Relaxed point defects in CdTeI6 (R3)

Each is one defect in a periodic cell, named by the atoms that it adds and removes. Nearby atoms may have rearranged, and its site needn't be the most stable one. Unless it was free, the lattice is the bulk crystal's, which may come from another functional.

I in place of one Cd atom (Cd5I37Te6, charge +2, atomic moments summing to 0.7 μB), loosely relaxed in r2SCAN+rVV10:
48
Lattice="3.656 10.5541 -6.823 10.9681 2.1108 6.823 10.9681 -2.1108 -6.823" pbc="T T T"
I 14.656 8.391 -10.074
I 9.673 8.472 -8.615
I 13.355 2.099 -8.539
I 13.426 6.302 -8.369
I 17.544 8.551 -7.986
I 22.815 10.617 -5.449
I 12.175 4.25 -5.262
I 8.468 2.081 -5.212
I 19.406 4.272 -5.222
I 15.872 6.332 -5.171
I 12.167 8.361 -5.212
I 19.503 8.462 -5.188
I 15.753 2.003 -5.137
I 8.54 6.303 -5.14
I 15.856 10.617 -5.127
I 12.154 -0.068 -4.977
I 4.942 8.43 -5.04
I 8.557 10.593 -5.032
Te 7.164 -0.026 -3.626
Cd 21.843 4.231 -3.561
Cd 14.569 4.241 -3.503
Cd 11.084 10.505 -3.507
Cd 7.417 4.19 -3.379
Te 3.657 6.169 -3.379
Te 10.975 6.336 -3.439
Te 18.239 6.299 -3.42
Cd 18.158 10.53 -3.326
Te 14.81 0.019 -3.22
I 20.754 2.161 -1.758
I 17.187 0.116 -1.683
I 6.201 2.061 -1.699
I 9.812 4.253 -1.678
I 17.034 4.289 -1.728
I 13.384 6.31 -1.738
I 20.678 6.306 -1.747
I 9.871 8.424 -1.704
I 13.408 10.63 -1.704
I 9.719 -0.1 -1.625
I 2.361 0.021 -1.633
I 13.528 2.158 -1.629
I 6.033 6.195 -1.624
I 17.059 8.399 -1.647
I 8.639 2.036 1.536
I 12.178 4.214 1.643
I 15.746 2.237 1.688
I 15.825 6.391 1.685
I 12.257 8.436 1.665
Te 10.985 2.153 3.388

I in place of one Te atom (Cd6I37Te5, charge +1), relaxed in r2SCAN+rVV10:
48
Lattice="3.656 10.5541 -6.823 10.9681 2.1108 6.823 10.9681 -2.1108 -6.823" pbc="T T T"
Cd 14.633 8.558 -10.29
I 13.384 2.159 -8.522
I 13.45 6.346 -8.533
I 9.72 8.489 -8.505
I 17.01 8.486 -8.536
I 12.271 0.033 -5.194
I 19.433 4.247 -5.166
I 4.855 8.424 -5.209
I 12.167 8.38 -5.158
I 19.464 8.398 -5.155
I 8.545 2.045 -5.146
I 15.866 2.083 -5.108
I 12.163 4.25 -5.124
I 8.569 6.314 -5.14
I 15.872 6.319 -5.134
I 8.532 10.587 -5.139
I 15.834 10.6 -5.137
I 23.152 10.591 -5.139
Cd 7.397 4.174 -3.464
Cd 21.85 4.168 -3.462
I 3.657 6.341 -3.452
Te 7.301 -0.007 -3.398
Te 14.648 0.014 -3.397
Cd 14.628 4.212 -3.417
Te 10.983 6.328 -3.397
Te 18.265 6.351 -3.404
Cd 10.961 10.549 -3.449
Cd 18.281 10.562 -3.443
I 17.024 -0.05 -1.66
I 6.134 2.131 -1.706
I 13.452 2.096 -1.674
I 20.771 2.097 -1.651
I 6.07 6.303 -1.705
I 13.367 6.282 -1.673
I 20.708 6.285 -1.712
I 17.123 8.448 -1.69
I 13.367 10.59 -1.693
I 2.38 -0.098 -1.594
I 9.695 -0.05 -1.638
I 9.72 4.288 -1.636
I 17.015 4.334 -1.595
I 9.842 8.441 -1.627
I 15.839 6.365 1.615
I 12.213 8.427 1.614
I 8.586 2.103 1.689
I 15.885 2.103 1.68
I 12.186 4.186 1.719
Te 10.963 2.089 3.435

I in place of one Te atom (Cd6I37Te5, charge -1), loosely relaxed in r2SCAN+rVV10:
48
Lattice="3.656 10.5541 -6.823 10.9681 2.1108 6.823 10.9681 -2.1108 -6.823" pbc="T T T"
Cd 14.631 8.509 -10.26
I 13.429 2.257 -8.555
I 13.439 6.371 -8.505
I 9.715 8.468 -8.504
I 17.02 8.465 -8.507
I 9.727 4.19 -8.424
I 12.248 0.024 -5.169
I 12.204 4.231 -5.215
I 8.55 6.263 -5.21
I 12.189 8.413 -5.227
I 4.849 8.461 -5.165
I 8.52 10.616 -5.202
I 23.166 10.569 -5.153
I 8.436 2.145 -5.082
I 15.859 2.061 -5.144
I 4.795 4.356 -5.117
I 15.926 6.275 -5.146
I 19.439 8.375 -5.12
I 15.826 10.579 -5.139
I 19.373 4.104 -4.91
Cd 22.035 4.401 -3.563
Cd 14.608 4.238 -3.46
Cd 11.009 10.51 -3.491
Te 7.301 0.002 -3.411
Te 14.657 0.014 -3.418
Te 10.95 6.312 -3.45
I 3.661 6.443 -3.415
Cd 18.263 10.493 -3.426
Cd 7.234 4.375 -3.297
Te 18.306 6.286 -3.338
I 9.656 8.434 -1.905
I 2.403 -0.05 -1.652
I 17.048 -0.076 -1.681
I 9.724 0.01 -1.683
I 6.118 2.057 -1.699
I 13.479 2.092 -1.669
I 9.923 4.214 -1.733
I 13.38 6.324 -1.735
I 13.346 10.59 -1.662
I 20.894 2.146 -1.647
I 16.962 4.304 -1.567
I 17.082 8.456 -1.634
I 6.518 6.074 -1.205
I 11.743 8.307 1.24
I 8.584 2.128 1.669
I 15.876 2.066 1.678
I 12.212 4.147 1.707
Te 10.979 2.123 3.436

I in place of one Te atom (Cd6I37Te5, charge -3), loosely relaxed in r2SCAN+rVV10:
48
Lattice="3.656 10.5541 -6.823 10.9681 2.1108 6.823 10.9681 -2.1108 -6.823" pbc="T T T"
I 12.132 8.482 -11.887
Cd 14.637 7.633 -10.536
I 14.975 3.326 -8.535
I 17.001 8.442 -8.38
I 9.664 8.69 -8.446
I 13.37 6.719 -8.294
I 12.562 1.822 -8.195
I 5.179 8.23 -5.384
I 15.886 6.258 -5.261
I 8.759 6.36 -5.324
I 8.565 2.107 -5.209
I 12.251 4.287 -5.214
I 19.536 4.258 -5.121
I 19.487 8.44 -5.117
I 12.212 8.531 -5.076
I 15.784 10.649 -5.142
I 15.746 1.934 -5.049
I 8.52 10.575 -5.047
I 12.095 -0.232 -4.861
Cd 6.987 4.426 -3.916
Cd 22.128 4.684 -3.801
Cd 14.65 4.175 -3.462
Cd 18.278 10.666 -3.489
Te 11.037 6.298 -3.41
Te 18.249 6.37 -3.446
Cd 10.999 10.563 -3.358
Te 14.527 -0.135 -3.252
Te 7.397 0.147 -3.339
I 6.088 2.343 -1.858
I 9.852 4.198 -1.856
I 6.635 6.552 -1.914
I 17.083 4.215 -1.782
I 13.445 6.282 -1.683
I 20.612 6.389 -1.727
I 17.105 8.499 -1.747
I 17.002 -0.122 -1.556
I 9.626 0.198 -1.596
I 20.535 1.997 -1.649
I 13.435 2.106 -1.627
I 9.907 8.385 -1.632
I 13.41 10.62 -1.616
I 15.706 6.268 1.369
I 12.418 8.731 1.617
I 15.89 2.127 1.65
I 8.467 2.178 1.731
I 12.097 4.255 1.697
Te 10.875 2.206 3.476
I 13.326 2.161 5.101

I in place of one Te atom (Cd6I37Te5, charge -2, atomic moments summing to 0.7 μB), loosely relaxed in r2SCAN+rVV10:
48
Lattice="3.656 10.5541 -6.823 10.9681 2.1108 6.823 10.9681 -2.1108 -6.823" pbc="T T T"
Cd 14.627 7.681 -10.484
I 15.002 3.31 -8.474
I 9.627 8.683 -8.506
I 16.992 8.422 -8.378
I 13.361 6.657 -8.309
I 12.597 1.774 -8.182
I 5.051 4.709 -5.366
I 15.892 6.248 -5.255
I 8.818 6.397 -5.32
I 5.136 8.034 -5.337
I 8.551 2.103 -5.229
I 12.265 4.289 -5.23
I 19.503 8.411 -5.16
I 15.736 10.667 -5.197
I 19.522 4.224 -5.065
I 12.236 8.531 -5.095
I 8.481 10.538 -5.077
I 23.076 10.536 -5.081
I 15.74 1.928 -5.023
I 12.062 -0.393 -4.899
Cd 22.11 4.668 -3.737
Cd 7.336 4.388 -3.624
Cd 18.255 10.69 -3.613
Cd 14.663 4.174 -3.452
Te 11.082 6.343 -3.466
Te 18.265 6.372 -3.465
Te 7.369 0.12 -3.364
Cd 10.953 10.565 -3.397
Te 14.524 -0.15 -3.245
I 5.982 2.347 -1.92
I 9.843 4.198 -1.869
I 17.104 8.559 -1.879
I 6.627 6.616 -1.833
I 13.382 2.078 -1.677
I 17.031 4.303 -1.687
I 13.456 6.261 -1.682
I 20.628 6.418 -1.729
I 9.911 8.386 -1.66
I 16.967 -0.112 -1.571
I 9.575 0.176 -1.605
I 20.522 1.989 -1.623
I 13.362 10.598 -1.639
I 15.861 2.189 1.595
I 12.406 8.666 1.604
I 8.438 2.176 1.733
I 12.076 4.254 1.705
Te 10.841 2.196 3.483
I 13.282 2.068 5.132

Cd in place of one I atom (Cd7I35Te6, charge +1), loosely relaxed in r2SCAN+rVV10:
48
Lattice="3.656 10.5541 -6.823 10.9681 2.1108 6.823 10.9681 -2.1108 -6.823" pbc="T T T"
Cd 14.164 8.655 -10.447
I 13.398 2.372 -8.466
I 9.702 4.29 -8.487
I 13.545 6.576 -8.524
I 9.659 8.544 -8.521
I 15.909 2.122 -5.399
I 8.456 2.074 -5.175
I 19.282 8.414 -5.168
I 8.662 10.505 -5.231
I 22.828 10.646 -5.238
I 12.167 4.201 -5.107
I 19.461 4.319 -5.085
I 4.867 4.372 -5.064
I 8.606 6.342 -5.148
I 4.938 8.578 -5.107
I 15.713 10.642 -5.058
I 12.232 -0.136 -5.026
I 15.799 6.31 -5.01
I 12.265 8.379 -5.02
Cd 14.78 3.765 -3.456
Cd 7.372 4.228 -3.49
Te 7.118 0.11 -3.401
Cd 21.846 4.326 -3.364
Te 11.068 6.202 -3.393
Te 18.165 6.355 -3.361
Te 3.618 6.454 -3.393
Cd 11.158 10.591 -3.386
Cd 18.167 10.554 -3.419
Te 14.537 -0.476 -3.164
Cd 7.203 9.034 -3.065
I 2.422 0.055 -1.652
I 6.056 2.24 -1.662
I 9.67 4.241 -1.672
I 6.146 6.665 -1.65
I 16.983 -0.223 -1.598
I 9.576 0.051 -1.649
I 13.455 1.768 -1.603
I 20.816 2.196 -1.553
I 17.008 4.252 -1.595
I 13.367 5.997 -1.639
I 9.795 8.474 -1.624
I 17.048 8.467 -1.611
I 13.451 10.685 -1.528
I 15.73 2.184 1.684
I 12.279 8.556 1.681
I 8.529 2.225 1.802
I 12.124 4.301 1.774
Te 10.963 2.223 3.513

Cd in place of one I atom (Cd7I35Te6, charge +3), relaxed in r2SCAN+rVV10:
48
Lattice="3.656 10.5541 -6.823 10.9681 2.1108 6.823 10.9681 -2.1108 -6.823" pbc="T T T"
I 12.344 8.678 -11.825
Cd 14.315 8.404 -9.732
I 13.422 2.154 -8.556
I 9.644 8.486 -8.512
I 16.947 8.576 -8.51
I 13.335 6.173 -8.316
Cd 7.237 8.534 -6.503
I 19.386 4.364 -5.161
I 8.578 6.235 -5.248
I 15.893 6.484 -5.157
I 12.24 8.302 -5.228
I 19.489 8.459 -5.185
I 4.665 8.626 -5.153
I 8.58 10.778 -5.198
I 8.457 2.169 -5.061
I 15.772 2.155 -5.075
I 15.702 10.67 -5.105
I 12.145 4.191 -5.016
Cd 11.148 10.376 -3.616
Cd 18.231 10.615 -3.624
Cd 21.885 4.29 -3.481
Cd 14.672 4.437 -3.493
Te 3.595 6.294 -3.383
Te 18.303 6.392 -3.433
Te 7.273 0.171 -3.35
Cd 7.192 4.297 -3.349
Te 10.994 6.343 -3.339
Te 14.673 0.234 -3.156
I 9.737 8.532 -1.798
I 16.961 -0.001 -1.675
I 2.434 0.101 -1.659
I 20.766 2.256 -1.651
I 16.979 4.407 -1.659
I 20.664 6.339 -1.687
I 6.019 6.412 -1.693
I 16.996 8.643 -1.701
I 6.055 2.201 -1.626
I 13.43 2.207 -1.589
I 9.644 4.393 -1.609
I 13.298 6.369 -1.627
I 13.207 10.788 -1.574
I 9.63 0.175 -1.537
I 15.798 6.476 1.635
I 15.904 2.192 1.662
I 12.112 4.212 1.691
I 12.182 8.491 1.688
I 8.485 2.212 1.769
Te 10.868 2.221 3.457

Cd in place of one I atom (Cd7I35Te6, charge -1), relaxed in r2SCAN+rVV10:
48
Lattice="3.656 10.5541 -6.823 10.9681 2.1108 6.823 10.9681 -2.1108 -6.823" pbc="T T T"
I 12.24 8.515 -11.825
Cd 14.621 8.375 -10.006
I 13.362 2.109 -8.571
I 13.245 6.154 -8.521
Cd 16.933 7.998 -8.479
I 9.667 8.515 -8.477
I 15.959 2.38 -5.526
I 4.747 8.385 -5.268
I 19.436 8.474 -5.261
I 19.5 4.3 -5.16
I 8.59 6.285 -5.185
I 15.878 6.495 -5.225
I 12.158 8.365 -5.155
I 15.811 10.604 -5.182
I 8.531 2.067 -5.078
I 12.128 4.168 -5.136
I 8.471 10.456 -4.963
I 12.328 -0.098 -4.821
Cd 14.723 3.962 -3.622
Cd 21.937 4.253 -3.454
Te 3.616 6.353 -3.5
Te 18.236 6.378 -3.494
Cd 18.25 10.595 -3.463
Cd 7.296 4.25 -3.414
Te 10.998 6.274 -3.437
Cd 10.924 10.55 -3.396
Te 7.297 0.043 -3.311
Te 14.701 -0.118 -3.115
I 6.095 6.55 -1.872
I 13.441 6.168 -1.809
I 20.77 2.109 -1.662
I 9.689 4.259 -1.661
I 17.059 4.318 -1.742
I 20.655 6.319 -1.746
I 17.122 8.476 -1.699
I 13.411 10.549 -1.741
I 13.59 2.104 -1.576
I 6.078 2.163 -1.618
I 9.834 8.38 -1.625
I 17.185 -0.101 -1.488
I 9.627 -0.017 -1.496
I 12.234 8.382 1.536
I 15.904 2.146 1.707
I 8.488 2.157 1.741
I 12.122 4.179 1.65
I 15.865 6.354 1.652
Te 10.919 2.133 3.41
I 13.339 2.102 5.154

Cd in place of one I atom (Cd7I35Te6, charge -3), loosely relaxed in r2SCAN+rVV10:
48
Lattice="3.656 10.5541 -6.823 10.9681 2.1108 6.823 10.9681 -2.1108 -6.823" pbc="T T T"
Cd 14.926 8.326 -10.89
I 17.089 8.644 -8.789
I 13.722 6.484 -8.645
I 9.704 8.46 -8.446
I 9.592 4.178 -8.337
I 12.858 1.738 -7.678
I 5.248 8.485 -5.707
Cd 11.825 -0.009 -5.587
I 15.93 2.29 -5.257
I 12.181 4.441 -5.278
I 15.9 10.615 -5.259
I 8.605 10.73 -5.196
I 8.673 1.931 -5.128
I 8.542 6.397 -5.072
I 15.878 6.434 -5.137
I 19.457 8.342 -5.124
I 12.082 8.507 -5.106
I 4.884 4.094 -5.003
I 19.571 4.23 -5.01
I 22.982 10.375 -4.996
Te 14.539 0.144 -3.705
Cd 14.638 4.232 -3.494
Cd 18.32 10.58 -3.465
Te 7.441 -0.112 -3.359
Cd 7.269 4.242 -3.398
Te 10.972 6.384 -3.411
Te 18.232 6.365 -3.342
Cd 10.835 10.699 -3.258
Te 3.723 6.245 -3.183
Cd 21.938 4.127 -3.092
I 13.291 2.175 -1.916
I 9.763 4.225 -1.758
I 13.508 10.47 -1.787
I 9.752 -0.128 -1.653
I 20.507 1.851 -1.713
I 13.405 6.326 -1.681
I 6.251 2.097 -1.627
I 16.964 4.26 -1.612
I 6.235 6.37 -1.63
I 9.828 8.395 -1.585
I 17.13 8.507 -1.61
I 17.174 -0.266 -1.285
I 8.58 2.057 1.625
I 15.917 2.077 1.654
I 12.079 4.258 1.709
I 12.242 8.26 2.001
Te 10.953 2.061 3.354
I 13.467 2.253 4.92

Cd in place of one I atom (Cd7I35Te6, charge +2, atomic moments summing to 0.6 μB), loosely relaxed in r2SCAN+rVV10:
48
Lattice="3.656 10.5541 -6.823 10.9681 2.1108 6.823 10.9681 -2.1108 -6.823" pbc="T T T"
Cd 14.249 8.658 -10.388
I 13.38 2.328 -8.459
I 9.727 4.283 -8.53
I 13.623 6.546 -8.507
I 9.643 8.503 -8.489
I 8.644 6.156 -5.301
I 15.858 2.075 -5.214
I 19.313 8.453 -5.188
I 22.904 10.618 -5.202
I 8.462 2.037 -5.135
I 4.849 4.31 -5.083
I 12.231 4.274 -5.107
I 19.437 4.318 -5.101
I 15.831 6.378 -5.08
I 4.915 8.528 -5.12
I 15.737 10.66 -5.085
I 12.188 0.002 -4.979
I 12.175 8.438 -5.032
I 8.494 10.567 -5.038
Cd 7.517 8.185 -3.658
Cd 14.825 4.109 -3.472
Te 7.155 0.021 -3.361
Cd 7.291 4.051 -3.384
Cd 21.824 4.26 -3.393
Te 11.111 6.246 -3.365
Te 3.584 6.386 -3.407
Te 18.226 6.411 -3.381
Cd 18.169 10.583 -3.402
Cd 11.076 10.641 -3.328
Te 14.526 -0.022 -3.115
I 9.698 4.223 -1.685
I 6.147 6.43 -1.701
I 9.593 -0.001 -1.577
I 16.986 -0.042 -1.563
I 2.379 0.059 -1.633
I 6.021 2.105 -1.587
I 13.457 2.146 -1.614
I 20.78 2.185 -1.573
I 17.027 4.337 -1.586
I 13.326 6.269 -1.602
I 9.721 8.461 -1.637
I 17.034 8.482 -1.641
I 13.401 10.676 -1.537
I 15.774 2.172 1.73
I 12.24 8.55 1.714
I 8.507 2.182 1.782
I 12.105 4.266 1.755
Te 10.943 2.198 3.506

Cd in place of one I atom (Cd7I35Te6, charge -2, atomic moments summing to 0.7 μB), loosely relaxed in r2SCAN+rVV10:
48
Lattice="3.656 10.5541 -6.823 10.9681 2.1108 6.823 10.9681 -2.1108 -6.823" pbc="T T T"
I 12.006 8.594 -11.725
Cd 14.33 8.387 -9.82
I 17.136 8.55 -8.645
I 9.668 8.534 -8.522
I 9.657 4.088 -8.397
I 13.431 6.164 -8.336
I 13.026 1.756 -7.747
Cd 12.972 -0.515 -6.12
I 4.632 9.625 -5.402
I 19.563 8.201 -5.261
I 15.963 2.184 -5.159
I 12.14 4.312 -5.162
I 15.918 6.338 -5.173
I 8.589 6.372 -5.175
I 15.848 10.52 -5.188
I 8.644 10.631 -5.233
I 8.485 2.109 -5.085
I 12.116 8.475 -5.112
I 19.506 4.15 -5.042
Cd 18.511 10.487 -3.772
Te 14.518 0.031 -3.668
Cd 14.646 4.214 -3.473
Cd 7.269 4.295 -3.428
Te 3.718 6.315 -3.389
Te 18.299 6.268 -3.411
Te 10.957 6.357 -3.403
Te 7.173 0.138 -3.336
Cd 10.931 10.618 -3.251
Cd 21.958 4.022 -3.142
I 13.29 2.103 -1.971
I 6.195 6.455 -1.753
I 17.224 8.525 -1.801
I 9.746 4.263 -1.691
I 13.379 6.279 -1.679
I 13.566 10.39 -1.726
I 20.627 1.853 -1.634
I 6.101 2.299 -1.586
I 16.987 4.251 -1.632
I 9.802 8.371 -1.63
I 9.921 0.04 -1.485
I 17.253 -0.273 -1.359
I 15.598 2.066 1.331
I 15.879 6.444 1.613
I 8.582 2.063 1.698
I 12.111 4.177 1.738
I 12.168 8.224 1.933
Te 10.976 1.975 3.384
I 13.582 2.121 4.884

Te in place of one I atom (Cd6I35Te7, charge +1), relaxed in r2SCAN+rVV10:
48
Lattice="3.656 10.5541 -6.823 10.9681 2.1108 6.823 10.9681 -2.1108 -6.823" pbc="T T T"
Cd 14.66 8.354 -10.481
I 13.485 6.373 -8.603
I 17.036 8.472 -8.617
I 13.348 2.237 -8.46
I 9.647 8.533 -8.456
Te 12.239 -0.119 -5.456
I 12.175 4.339 -5.284
I 19.516 8.242 -5.282
I 15.886 2.039 -5.228
I 8.607 6.306 -5.158
I 15.874 6.332 -5.194
I 4.936 8.282 -5.212
I 23.033 10.568 -5.178
I 8.545 2.036 -5.138
I 4.888 4.19 -5.111
I 19.448 4.219 -5.138
I 8.731 10.521 -5.109
I 12.228 8.483 -5.048
I 15.899 10.697 -5.025
Te 14.647 -0.088 -3.554
Cd 14.609 4.173 -3.569
Cd 18.467 10.3 -3.602
Te 7.342 -0.008 -3.381
Cd 7.344 4.246 -3.427
Cd 21.931 4.348 -3.434
Te 3.686 6.311 -3.412
Te 11.016 6.317 -3.418
Te 18.226 6.284 -3.429
Cd 10.934 10.451 -3.149
I 13.267 2.009 -1.99
I 9.792 -0.106 -1.774
I 20.57 2.193 -1.72
I 9.786 4.251 -1.7
I 16.966 4.263 -1.697
I 13.407 6.211 -1.699
I 6.07 6.288 -1.666
I 20.634 6.313 -1.678
I 17.109 8.488 -1.711
I 16.995 -0.013 -1.634
I 6.29 2.121 -1.582
I 9.798 8.308 -1.566
I 13.403 10.672 -1.583
I 2.249 0.517 -0.741
I 12.283 8.439 1.624
I 8.691 2.093 1.7
I 12.178 4.239 1.784
I 15.767 2.154 1.858
Te 10.845 2.242 3.473

Te in place of one I atom (Cd6I35Te7, charge +3), relaxed in r2SCAN+rVV10:
48
Lattice="3.656 10.5541 -6.823 10.9681 2.1108 6.823 10.9681 -2.1108 -6.823" pbc="T T T"
Cd 14.519 8.25 -11.201
I 13.624 6.688 -8.772
I 13.391 2.236 -8.55
I 9.8 8.523 -8.41
Te 14.998 8.742 -7.16
I 22.888 10.607 -5.35
I 12.291 0.005 -5.217
I 15.879 2.012 -5.2
I 19.535 4.224 -5.196
I 8.636 6.258 -5.168
I 15.937 6.267 -5.236
I 5.171 8.239 -5.249
I 16.062 10.717 -5.229
I 8.51 2.069 -5.126
I 12.259 4.268 -5.099
I 19.484 8.435 -5.127
I 8.581 10.581 -5.144
I 12.157 8.31 -5.035
Cd 22.018 4.287 -3.589
Te 14.832 0.089 -3.524
Te 3.794 6.199 -3.521
Te 7.192 0.044 -3.433
Cd 7.482 4.228 -3.362
Te 18.389 6.286 -3.432
Cd 11.031 10.459 -3.369
Cd 14.54 4.436 -3.259
Te 10.937 6.303 -3.328
Cd 18.335 10.385 -3.171
I 10.085 0.213 -1.841
I 17.071 4.214 -1.761
I 17.059 -0.054 -1.704
I 6.124 2.086 -1.709
I 13.64 2.123 -1.659
I 20.774 2.122 -1.726
I 20.724 6.244 -1.708
I 17.079 8.29 -1.663
I 9.759 4.178 -1.559
I 6.084 6.187 -1.634
I 13.325 6.395 -1.552
I 9.74 8.407 -1.648
I 13.434 10.609 -1.628
I 12.321 8.547 1.644
I 8.57 2.007 1.695
I 15.898 2.11 1.722
I 12.171 4.168 1.685
I 15.864 6.287 1.672
Te 10.894 2.175 3.488
I 13.396 2.037 5.125

Te in place of one I atom (Cd6I35Te7, charge -1), relaxed in r2SCAN+rVV10:
48
Lattice="3.656 10.5541 -6.823 10.9681 2.1108 6.823 10.9681 -2.1108 -6.823" pbc="T T T"
I 12.255 8.481 -11.855
Cd 14.757 8.449 -10.16
I 13.392 2.147 -8.49
I 13.414 6.27 -8.487
I 9.7 8.499 -8.485
Te 16.983 8.513 -8.407
I 15.88 2.112 -5.205
I 12.139 4.247 -5.17
I 8.56 6.319 -5.158
I 15.893 6.364 -5.154
I 4.807 8.375 -5.199
I 15.815 10.602 -5.223
I 12.248 0.003 -5.141
I 8.518 2.072 -5.104
I 19.489 4.258 -5.123
I 12.153 8.407 -5.144
I 19.519 8.397 -5.136
I 8.482 10.567 -5.134
Cd 14.686 4.065 -3.557
Cd 18.283 10.556 -3.494
Cd 7.289 4.237 -3.434
Cd 21.94 4.199 -3.396
Te 3.64 6.342 -3.416
Te 10.981 6.316 -3.421
Te 18.272 6.33 -3.409
Cd 10.867 10.575 -3.445
Te 7.325 0.009 -3.35
Te 14.482 -0.163 -3.203
I 6.113 2.134 -1.66
I 20.766 2.091 -1.65
I 13.432 2.171 -1.664
I 9.705 4.283 -1.666
I 17.042 4.302 -1.661
I 13.399 6.235 -1.748
I 20.678 6.291 -1.667
I 6.063 6.365 -1.734
I 9.789 8.41 -1.68
I 17.108 8.465 -1.707
I 13.34 10.576 -1.72
I 17.003 -0.095 -1.587
I 9.664 -0.012 -1.607
I 8.54 2.127 1.702
I 15.896 2.099 1.673
I 12.152 4.178 1.695
I 15.825 6.359 1.667
I 12.214 8.387 1.651
Te 10.95 2.072 3.399
I 13.358 2.029 5.134

Te in place of one I atom (Cd6I35Te7, charge -3, atomic moments summing to 1.3 μB), relaxed in r2SCAN+rVV10:
48
Lattice="3.656 10.5541 -6.823 10.9681 2.1108 6.823 10.9681 -2.1108 -6.823" pbc="T T T"
Cd 14.645 8.656 -10.544
I 17 8.419 -8.71
I 13.476 6.404 -8.589
I 13.419 2.241 -8.414
I 9.397 8.286 -8.406
Te 12.226 0.095 -5.336
I 16.074 10.395 -5.325
I 15.844 2.083 -5.166
I 8.605 2.434 -5.23
I 15.882 6.23 -5.19
I 19.492 8.286 -5.247
I 4.819 8.356 -5.25
I 8.557 10.57 -5.185
I 12.2 4.335 -5.141
I 12.138 8.474 -5.091
I 23.045 10.532 -5.107
I 19.511 4.157 -5.047
I 8.557 6.447 -5.049
Te 14.383 -0.009 -3.639
Cd 18.246 10.578 -3.492
Te 7.319 -0.005 -3.384
Cd 7.344 4.173 -3.42
Cd 14.636 4.163 -3.394
Te 18.275 6.338 -3.425
Te 3.628 6.359 -3.421
Te 10.967 6.386 -3.375
Cd 10.862 10.736 -3.324
Cd 21.866 4.1 -3.199
I 6.163 2.089 -1.655
I 13.424 2.133 -1.678
I 17.045 4.225 -1.669
I 6.093 6.291 -1.72
I 13.388 6.306 -1.658
I 20.683 6.443 -1.737
I 16.958 8.328 -1.745
I 13.365 10.546 -1.677
I 9.712 -0.11 -1.641
I 9.766 4.305 -1.603
I 9.805 8.431 -1.609
I 17.045 -0.074 -1.515
I 20.766 2.324 -1.244
I 8.592 2.084 1.683
I 15.928 2.156 1.699
I 15.786 6.336 1.714
I 12.187 8.349 1.735
I 12.162 4.189 1.841
Te 10.942 2.069 3.488
I 13.311 2.029 5.189

Te in place of one I atom (Cd6I35Te7, charge +2, atomic moments summing to 0.7 μB), loosely relaxed in r2SCAN+rVV10:
48
Lattice="3.656 10.5541 -6.823 10.9681 2.1108 6.823 10.9681 -2.1108 -6.823" pbc="T T T"
I 12.237 8.525 -11.976
Cd 14.63 8.406 -10.264
I 17.109 8.445 -8.637
I 13.353 2.189 -8.457
I 13.48 6.346 -8.547
I 9.661 8.509 -8.493
I 12.133 4.435 -5.453
I 15.921 2.029 -5.253
I 15.892 6.374 -5.271
I 19.544 8.22 -5.29
Te 12.356 0.132 -5.208
I 19.442 4.186 -5.166
I 8.552 6.343 -5.172
I 8.547 2.062 -5.134
I 4.898 8.355 -5.138
I 8.804 10.516 -5.1
I 12.225 8.48 -5.018
I 15.959 10.771 -4.975
Cd 14.6 4.223 -3.733
Te 14.791 -0.145 -3.559
Cd 18.496 10.286 -3.617
Cd 7.327 4.24 -3.452
Te 18.215 6.248 -3.461
Te 10.972 6.293 -3.464
Te 7.344 0.022 -3.368
Cd 21.91 4.359 -3.443
Te 3.685 6.306 -3.409
Cd 11.041 10.401 -3.081
I 12.862 1.904 -2.51
I 16.895 4.216 -1.762
I 13.389 6.074 -1.766
I 20.524 2.238 -1.723
I 9.759 4.228 -1.731
I 6.077 6.278 -1.681
I 20.6 6.313 -1.697
I 17.12 8.436 -1.728
I 9.702 -0.155 -1.598
I 17.087 -0.069 -1.591
I 6.267 2.109 -1.589
I 9.821 8.258 -1.57
I 13.481 10.669 -1.527
I 2.063 0.525 -0.527
I 12.286 8.436 1.633
I 15.83 6.322 1.715
I 8.716 2.078 1.765
I 15.861 2.146 1.809
I 12.168 4.267 1.822
Te 10.848 2.29 3.537

Te in place of one I atom (Cd6I35Te7, charge +4, atomic moments summing to 0.6 μB), loosely relaxed in r2SCAN+rVV10:
48
Lattice="3.656 10.5541 -6.823 10.9681 2.1108 6.823 10.9681 -2.1108 -6.823" pbc="T T T"
Cd 14.557 8.186 -11.221
I 13.552 6.661 -8.8
I 13.279 2.207 -8.541
I 9.898 8.459 -8.394
Te 14.83 8.634 -6.946
I 15.833 2.026 -5.4
I 22.958 10.607 -5.445
I 19.557 4.339 -5.265
I 15.882 6.318 -5.299
I 16.06 10.659 -5.255
I 12.245 -0.021 -5.21
I 5.204 8.162 -5.192
I 8.523 2.049 -5.118
I 12.241 4.303 -5.074
I 12.108 8.386 -5.092
I 19.531 8.506 -5.08
I 8.601 10.571 -5.134
I 4.89 4.097 -5.032
I 8.6 6.21 -5.042
Cd 22.008 4.251 -3.682
Te 14.844 0.154 -3.613
Te 7.263 -0.034 -3.457
Te 3.776 6.129 -3.46
Te 18.417 6.354 -3.427
Cd 11.011 10.602 -3.352
Cd 7.465 4.125 -3.28
Te 10.924 6.323 -3.256
Cd 14.441 4.436 -3.212
Cd 18.43 10.426 -3.098
I 17.018 4.21 -1.918
I 10.031 0.14 -1.778
I 17.077 0.099 -1.779
I 20.771 2.155 -1.808
I 6.215 1.964 -1.653
I 13.6 2.087 -1.692
I 20.658 6.222 -1.703
I 17.082 8.301 -1.661
I 9.773 8.507 -1.653
I 13.467 10.631 -1.706
I 9.828 4.246 -1.538
I 6.034 6.073 -1.484
I 13.34 6.468 -1.526
I 8.626 2.058 1.621
I 12.255 4.156 1.633
I 15.929 2.093 1.741
I 12.351 8.577 1.696
Te 10.92 2.216 3.438
I 13.412 2.049 5.112
